Relaxed surfaces of NiBO3 (R-3)

Miller indices refer to the conventional cell with roughly a = 4.5 Å, c = 14.0 Å. A slab's termination, or an adsorbate's site, needn't be the most stable one. Unless it was free, the lattice is the bulk crystal's, which may come from another functional.

A (10-14) slab (8 B, 8 Ni and 24 O atoms, net moment 8 μB), relaxed in r2SCAN:
40
Lattice="4.5032 0 0 0 7.0014 0 0 0 23.5213" pbc="T T F"
O 0.778 2.581 7.092
O 3.73 6.051 7.074
O 3.171 3.511 7.697
O 1.325 7.001 7.694
B 0.061 3.487 7.796
B 4.427 6.984 7.768
Ni 2.219 1.771 7.888
Ni 2.284 5.277 7.903
O 3.78 0.918 8.563
O 0.713 4.41 8.615
O 1.573 2.045 9.699
O 2.984 5.545 9.721
Ni 4.492 1.191 10.437
B 2.234 2.98 10.442
O 3.614 3 10.422
Ni 0.017 4.692 10.444
O 0.892 6.402 10.442
B 2.265 6.415 10.504
O 1.538 3.866 11.228
O 2.927 0.332 11.283
O 3.828 4.982 12.239
O 0.714 1.447 12.293
B 4.49 5.901 13.017
Ni 2.235 0.622 13.078
B 0.018 2.334 13.08
O 3.141 2.313 13.1
Ni 2.263 4.123 13.084
O 1.359 5.913 13.079
O 0.678 3.268 13.823
O 3.771 6.77 13.801
O 1.538 0.903 14.906
O 2.974 4.396 14.958
Ni 4.471 0.037 15.618
Ni 0.032 3.543 15.633
B 2.191 1.827 15.726
O 3.584 1.803 15.824
O 0.926 5.315 15.828
B 2.328 5.331 15.753
O 1.473 2.733 16.43
O 3.025 6.264 16.447

A (2-1-13) slab (12 B, 12 Ni and 36 O atoms, net moment 16 μB), relaxed in r2SCAN with the first 24 atoms held:
60
Lattice="5.3611 0 0 1.8913 7.567 0 0 0 26.0231" pbc="T T F"
B 4.884 6.819 10.757
O 1.031 1.134 10.914
O 2.31 5.982 11.049
O 1.769 3.667 11.127
Ni 2.681 2.01 11.223
O 3.592 0.353 11.319
O 4.943 5.605 11.397
O 4.33 2.886 11.532
B 2.368 4.768 11.69
Ni 0 0 12.238
B 4.884 2.799 12.786
O 2.922 4.681 12.944
O 2.31 1.962 13.079
O 3.661 7.214 13.157
O 5.483 3.9 13.349
Ni 4.572 5.557 13.253
O 4.943 1.585 13.427
O 6.221 6.433 13.562
B 2.368 0.748 13.72
Ni 1.891 3.547 14.268
B 6.775 6.346 14.816
O 2.922 0.661 14.974
O 4.201 5.509 15.109
O 3.661 3.194 15.187
O 1.164 0.717 6.066
O 0.498 1.727 6.119
O 5.533 4.485 6.455
O 5.531 6.82 6.964
O 2.81 2.912 7.348
B 5.831 5.566 7.258
Ni 1.033 3.264 7.433
Ni 3.542 0.466 8.333
O 6.529 5.098 8.436
B 3.224 3.168 8.635
O 0.042 0.165 8.932
O 5.748 2.491 9.031
O 3.702 4.351 9.111
Ni 2.724 6.001 9.128
O 3.11 2.021 9.409
O 4.378 6.876 9.484
B 0.519 1.253 9.639
Ni 5.346 4.032 10.233
Ni 4.557 1.543 15.303
O 1.535 5.144 15.444
O 1.981 7.451 15.424
O 0.841 2.411 15.767
B 4.215 4.309 15.76
Ni 3.818 7.069 16.243
B 1.284 2.266 17.045
O 4.665 4.311 17.053
O 4.05 1.57 17.205
Ni 6.458 5.183 17.355
O 5.367 6.833 17.415
O 1.409 0.986 17.646
O 1.764 3.329 17.785
O 2.765 6.282 17.841
B 4.033 0.375 17.888
Ni 3.6 3.194 18.035
B 2.541 7.534 18.261
O 4.897 0.324 19.002

A (2-1-19) slab (18 B, 18 Ni and 54 O atoms, net moment 24 μB), relaxed in r2SCAN with the first 36 atoms held:
90
Lattice="7.7997 0 0 -1.3 8.2224 0 0 0 25.4495" pbc="T T F"
B 6.5 6.474 10.738
O 1.25 2.651 10.756
O 4.036 2.774 10.842
O 6.413 2.845 10.891
Ni 6.5 0.824 10.982
O 5.286 7.025 11.072
O -0.136 7.096 11.122
B 5.2 3.395 11.225
O 2.65 7.219 11.207
Ni 3.9 5.86 11.624
B 3.9 0.102 12.022
O 5.15 4.5 12.04
O 0.136 4.623 12.125
O 2.514 4.694 12.175
Ni 2.6 2.673 12.265
O 2.686 0.652 12.356
O 5.064 0.723 12.405
O 0.05 0.846 12.491
B 1.3 5.245 12.509
Ni 0 7.709 12.907
B 0 1.951 13.306
O 1.25 6.35 13.324
O 4.036 6.473 13.409
Ni 6.5 4.523 13.549
O 6.413 6.544 13.459
O 6.586 2.502 13.64
O 1.164 2.573 13.689
O 3.95 2.696 13.775
B 5.2 7.095 13.793
Ni 5.2 1.337 14.191
B 3.9 3.801 14.59
O 5.15 8.2 14.608
O 1.436 0.1 14.693
O 3.813 0.171 14.743
Ni 2.6 6.373 14.833
O 2.686 4.352 14.924
O 3.817 0.397 6.575
O 1.118 1.633 6.775
O 1.054 5.059 6.778
O 3.701 1.56 6.904
O 6.552 5.429 7.045
Ni 1.25 3.333 7.281
B 0.008 5.83 7.275
O 6.434 1.475 7.572
Ni 0.395 0.244 7.755
O 0.318 7.017 7.976
O 5.175 7.435 8.039
B 6.414 2.748 8.169
B 5.893 0.391 8.321
O 5.223 3.351 8.393
Ni 5.283 5.413 8.439
O -0.203 3.32 8.544
O 2.679 3.541 8.543
Ni 3.879 2.151 9.007
O 5.035 0.698 9.328
B 2.616 4.647 9.377
O 2.486 0.984 9.501
O 0.178 0.839 9.631
O 1.4 5.159 9.738
O 3.757 5.325 9.722
Ni 1.293 7.153 9.74
O 6.571 5.387 9.914
B 1.299 1.514 9.982
Ni -0.001 3.997 10.34
O 5.037 4.448 14.935
B 2.603 0.725 15.055
O -0.045 4.512 15.106
Ni 1.309 3.258 15.423
O 2.555 1.852 15.846
B -0.052 5.655 15.871
O 5.451 2.009 16.017
O 1.108 6.309 16.113
Ni 6.464 8.146 16.145
O 6.57 6.17 16.378
O 0.05 2.097 16.539
O 3.849 6.404 16.479
B 6.495 2.661 16.631
Ni 5.087 5.027 16.812
B 3.961 7.593 17.175
Ni 3.913 1.944 17.253
O 6.327 3.755 17.369
O 5.151 8.177 17.44
B 1.104 1.71 17.548
O 1.235 0.367 17.636
O 3.713 3.865 17.583
O 2.824 8.22 17.663
Ni 1.367 6.952 17.887
B 2.415 4.048 18.074
O 1.808 2.691 18.197
O 1.797 5.151 18.435

A (10-11) slab (12 B, 12 Ni and 36 O atoms, net moment 16 μB), relaxed in r2SCAN with the first 24 atoms held:
60
Lattice="5.3611 0 0 -1.5786 8.1735 0 0 0 25.3129" pbc="T T F"
O 0.122 1.456 10.748
O 2.013 5.543 10.748
B 4.884 0.221 10.807
B 1.414 4.308 10.807
O 4.201 3.726 11.477
O 0.731 7.813 11.477
Ni 1.891 1.606 11.721
Ni 3.783 5.693 11.721
O 1.473 3.572 11.966
O 3.364 7.659 11.966
B 4.26 2.991 12.635
B 0.79 7.078 12.635
O 3.661 1.756 12.694
O 0.191 5.842 12.694
O 0.86 1.279 13.433
O 2.751 5.366 13.433
Ni 4.572 0.365 13.6
Ni 1.102 4.452 13.6
O -0.547 3.538 13.767
O 1.344 7.625 13.767
O 2.013 3.062 14.506
O 3.904 7.149 14.506
B 1.414 1.827 14.565
B 3.305 5.913 14.565
O 2.436 7.908 6.919
B 2.419 6.639 7.364
O 1.418 5.829 7.707
O 0.222 1.82 7.792
O 1.676 2.142 7.818
O 3.791 6.293 7.754
Ni -1.44 8.169 7.976
Ni 1.826 4.04 8.06
O 3.725 4.143 8.673
O 1.788 0.07 8.816
B 4.132 5.438 8.845
B 2.213 1.351 8.902
O 0.865 3.754 9.684
O 2.801 7.849 9.652
Ni 4.594 2.822 9.781
Ni 1.085 6.888 9.8
O 2.947 1.888 9.873
O -0.592 5.932 9.922
O 4.184 1.259 15.323
O 0.762 5.355 15.305
Ni 3.75 3.223 15.438
Ni 0.331 7.316 15.498
O 1.522 1.127 15.723
O 3.473 5.14 15.66
B 4.221 0.447 16.421
B 0.747 4.529 16.361
O -0.032 3.443 16.559
O 1.981 7.463 16.574
Ni 3.063 6.001 17.295
Ni 1.004 2.141 17.39
O 5.04 0.811 17.54
O 2.36 3.371 17.503
O 1.672 4.692 17.476
O -0.659 6.888 17.545
B -0.728 8.166 17.932
O 1.766 0.834 18.434

A (2-1-13) slab (12 B, 12 Ni and 36 O atoms, net moment 14 μB), relaxed in r2SCAN with the first 21 atoms held:
60
Lattice="5.3611 0 0 1.8913 7.567 0 0 0 27.5702" pbc="T T F"
Ni 3.783 7.094 11.755
B 1.414 2.326 12.304
O 4.814 4.208 12.461
O 4.201 1.489 12.596
O 5.552 6.741 12.674
Ni 6.463 5.084 12.77
O 1.473 1.112 12.944
O 2.013 3.428 12.866
O 2.751 5.961 13.079
B 4.26 0.275 13.237
Ni 3.783 3.074 13.785
B 3.305 5.874 14.333
O 4.814 0.188 14.491
O 6.092 5.037 14.626
O 5.552 2.721 14.704
Ni 1.102 1.065 14.8
O 3.904 6.975 14.896
O 3.364 4.659 14.974
O 2.751 1.941 15.109
B 6.151 3.822 15.267
Ni 5.674 6.622 15.815
O 3.449 4.043 8.284
O 4.013 7.123 8.376
B 4.476 3.152 8.521
Ni 0.404 0.442 8.566
O 1.827 1.767 8.64
O 5.664 3.854 8.627
O 4.419 1.78 8.713
Ni 4.782 5.469 8.692
O 6.474 6.375 8.848
B 2.517 0.684 9.121
Ni 1.886 3.444 9.677
B 6.887 6.28 10.159
O 2.999 0.563 10.409
O 4.157 5.52 10.578
O 2.134 7.462 10.604
O 3.575 3.228 10.706
Ni 4.51 1.572 10.763
O 1.469 5.121 10.861
O 0.82 2.43 11.062
B 4.195 4.345 11.246
B 3.333 1.825 16.36
O 1.375 3.761 16.503
O 0.741 1.043 16.633
Ni 3.011 4.644 16.771
O 2.021 6.283 16.763
O 3.92 2.944 16.936
O 3.421 0.642 17.062
O 4.584 5.469 17.175
B 2.467 7.442 17.361
Ni 5.848 2.653 17.805
B 4.496 5.265 18.595
O 0.815 0.022 18.691
O 3.031 4.629 18.673
Ni 2.589 0.467 18.837
O 2.163 2.34 18.951
B 3.117 3.285 19.049
O 5.285 4.038 19.14
O 4.873 6.375 19.324
O 4.362 3.004 19.646

A (01-12) slab (8 B, 8 Ni and 24 O atoms, net moment 8 μB), relaxed in r2SCAN:
40
Lattice="4.5032 0 0 0 5.3611 0 0 0 29.6918" pbc="T T F"
O 1.141 4.295 8.203
B 4.351 4.37 8.598
O 3.497 0.121 8.786
O 3.646 3.235 8.955
Ni 2.263 4.258 9.697
Ni 4.474 1.584 9.763
O 1.555 2.6 10.375
O 0.84 5.256 10.491
O 3.195 4.596 11.336
B 0.055 4.599 11.422
O 3.582 1.983 11.495
B 2.209 2.061 11.467
O 1.514 1.477 12.497
O 0.676 4.013 12.493
Ni 4.497 2.37 13.144
Ni 2.273 5.047 13.135
O 3.865 0.716 13.811
O 2.982 3.283 13.808
O 0.872 2.735 14.777
B 2.246 2.682 14.799
O 1.379 0.11 14.915
B 0.005 0.163 14.893
O 2.89 2.128 15.881
O 3.772 4.923 15.884
Ni 2.258 0.474 16.547
Ni 4.482 3.158 16.557
O 0.738 1.367 17.195
O 1.576 4.193 17.199
B 0.042 0.783 18.224
O 3.173 0.861 18.196
B 2.197 3.606 18.27
O 3.56 3.61 18.356
O 1.412 2.949 19.201
O 0.697 0.244 19.317
Ni 2.281 1.26 19.929
Ni 4.492 3.948 19.995
O 3.109 4.97 20.737
O 3.257 2.724 20.906
B 2.403 3.835 21.094
O 1.111 3.911 21.488

A (11-20) slab (10 B, 10 Ni and 30 O atoms, net moment 10 μB), relaxed in r2SCAN:
50
Lattice="5.3611 0 0 1.5786 6.8212 0 0 0 25.7313" pbc="T T F"
O 5.485 2.708 7.069
O 1.833 1.114 7.159
O 5.271 5.326 7.279
B 0.996 1.963 7.811
Ni 4.306 3.783 7.925
Ni 3.297 0.454 7.989
B 6.464 5.396 8.036
O 2.011 4.436 8.397
O 6.564 6.697 8.502
O 3.606 2.186 8.727
O 0.974 2.062 9.227
O 3.827 6.503 9.456
O 5.027 4.468 9.597
Ni 0.585 0.439 10.126
B 3.617 2.17 10.11
Ni 1.349 3.804 10.127
B 4.431 5.551 10.22
O 4.204 1.127 10.79
O 3.036 3.211 10.779
O 1.765 5.582 11.003
O 4.461 5.601 11.582
O 1.585 1.102 11.73
O 5.821 3.188 11.707
Ni 3.266 0.467 12.396
B 1.023 2.155 12.414
Ni 4.055 3.878 12.396
B 1.727 5.601 12.379
O 2.289 4.567 13.085
O 6.525 6.653 13.063
O 3.649 2.155 13.211
O 0.985 2.173 13.79
O 5.074 4.545 14.014
O 3.906 6.629 14.003
B 3.679 2.204 14.572
Ni 0.586 0.495 14.667
Ni 1.4 3.952 14.665
B 4.493 5.586 14.682
O 3.083 3.287 15.195
O 4.283 1.253 15.336
O 1.775 5.693 15.565
O 4.505 5.569 16.065
O 1.546 1.059 16.291
O 6.099 3.32 16.396
Ni 3.235 0.481 16.804
B 1.647 2.359 16.757
Ni 3.804 3.973 16.868
B 1.754 5.793 16.981
O 2.839 2.43 17.513
O 6.278 6.642 17.633
O 2.625 5.047 17.723

A (01-18) slab (14 B, 14 Ni and 42 O atoms, net moment 18 μB), relaxed in r2SCAN:
70
Lattice="4.5032 0 0 0 11.4076 0 0 0 24.6533" pbc="T T F"
O 0.273 2.712 6.998
O 4.052 8.429 7.023
O 2.984 1.397 7.446
B 4.342 1.491 7.416
O 1.419 7.175 7.622
B 0.065 7.285 7.558
Ni 4.482 10.06 7.674
O 0.613 0.406 7.78
Ni 4.488 4.385 7.758
O 3.781 6.178 7.922
O 2.838 10.355 8.483
O 1.675 4.73 8.595
B 2.227 9.263 9.048
Ni 2.199 0.794 9.069
Ni 2.27 6.475 9.084
B 2.229 3.638 9.225
O 0.874 9.343 9.168
O 3.593 3.583 9.269
O 2.93 8.187 9.535
O 1.482 2.574 9.641
O 0.747 6.779 10.176
O 3.84 1.168 10.261
B 0.013 5.714 10.645
O 3.153 5.784 10.65
Ni 0.002 8.588 10.738
O 1.363 0.044 10.778
B 4.493 0.081 10.793
Ni 4.49 2.888 10.755
O 0.666 4.616 11.161
O 3.768 10.406 11.233
O 2.974 3.226 11.82
O 1.608 9.021 11.874
B 2.248 2.146 12.258
O 0.875 2.206 12.271
Ni 2.252 5.039 12.327
Ni 2.252 10.743 12.327
B 2.255 7.932 12.396
O 3.628 7.872 12.382
O 2.895 1.056 12.779
O 1.529 6.851 12.833
O 0.735 11.079 13.421
O 3.838 5.462 13.492
Ni 4.501 1.49 13.915
Ni 0.013 7.19 13.898
B 0.01 9.997 13.861
O 3.14 10.034 13.876
O 1.35 4.294 14.004
B 4.49 4.364 14.008
O 0.663 8.91 14.392
O 3.756 3.299 14.478
O 3.021 7.504 15.012
O 1.573 1.891 15.118
B 2.274 6.44 15.428
O 0.91 6.495 15.384
O 3.629 0.735 15.485
B 2.277 0.815 15.606
Ni 2.233 3.603 15.57
Ni 2.304 9.284 15.585
O 2.828 5.348 16.058
O 1.665 11.131 16.17
O 0.722 3.899 16.732
Ni 0.015 5.693 16.895
O 3.89 9.672 16.873
Ni 0.021 0.018 16.979
O 3.084 2.903 17.031
B 4.438 2.793 17.095
B 0.162 8.587 17.238
O 1.519 8.681 17.207
O 0.451 1.649 17.63
O 4.23 7.366 17.656

A (11-20) slab (10 B, 10 Ni and 30 O atoms, net moment 12 μB), relaxed in r2SCAN with the first 20 atoms held:
50
Lattice="5.3611 0 0 1.5786 6.8212 0 0 0 25.0883" pbc="T T F"
Ni 0 0 10.614
B 2.993 1.66 10.614
Ni 0.789 3.411 10.614
B 3.947 5.162 10.614
O 3.592 0.661 11.344
O 2.439 2.74 11.257
O 6.521 5.046 11.493
O 3.888 5.186 11.987
O 5.239 2.749 12.136
O 1.031 0.671 12.223
Ni 2.681 0 12.866
B 0.477 1.751 12.866
Ni 3.47 3.411 12.866
B 6.463 5.07 12.866
O 5.909 6.151 13.509
O 1.7 4.072 13.595
O 3.052 1.635 13.745
O 0.418 1.776 14.238
O 3.348 6.16 14.388
O 4.501 4.081 14.474
O 5.504 4.834 7.148
O 4.151 5.1 7.473
O 4.856 2.417 7.63
O 1.206 0.795 7.654
B 0.385 1.661 8.328
Ni 2.67 0.039 8.41
Ni 3.511 3.389 8.419
B 6.244 5.043 8.363
O 1.719 4.079 8.841
O 5.953 6.224 8.973
O 3.038 1.68 9.242
O 0.41 1.733 9.735
O 3.285 6.114 9.904
O 4.536 4.106 9.953
B 3.019 1.665 15.12
Ni 6.136 3.433 15.141
B 3.899 5.126 15.094
Ni 6.904 6.76 15.1
O 2.355 2.653 15.832
O 3.698 0.754 15.894
O 6.45 5.051 16.093
O 3.764 5.122 16.444
O 0.917 0.58 17.02
B 5.618 1.646 17.165
O 5.05 2.762 17.234
Ni 3.276 3.52 17.331
Ni 4.276 6.705 17.315
B 6.456 5.074 17.503
O 1.903 4.27 18.224
O 5.658 5.954 18.168
